Relaxed surfaces of Ba4Sc2Cu7AlO6 (Imm2)

Miller indices refer to the conventional cell with roughly a = 4.1 Å, b = 38.1 Å, c = 4.2 Å. A slab's termination, or an adsorbate's site, needn't be the most stable one. Unless it was free, the lattice is the bulk crystal's, which may come from another functional.

A (010) slab (1 Al, 4 Ba, 7 Cu, 6 O and 2 Sc atoms), relaxed in r2SCAN:
20
Lattice="4.1493 0 0 0 4.2434 0 0 0 32.472" pbc="T T F"
O 0 4.239 7.916
Ba 2.075 2.122 8.141
Sc 0 4.242 9.841
O 0 2.121 10.125
O 2.075 0.001 10.192
Ba 2.075 2.116 11.908
Cu 0 4.111 13.775
Cu 2.075 0.449 14.914
Cu 0 1.978 14.914
Al 2.075 2.552 16.236
Cu 0 4.097 16.236
Cu 2.075 0.449 17.558
Cu 0 1.978 17.558
Cu 0 4.111 18.697
Ba 2.075 2.116 20.564
O 2.075 0.001 22.28
O 0 2.121 22.347
Sc 0 4.242 22.631
Ba 2.075 2.122 24.331
O 0 4.239 24.556
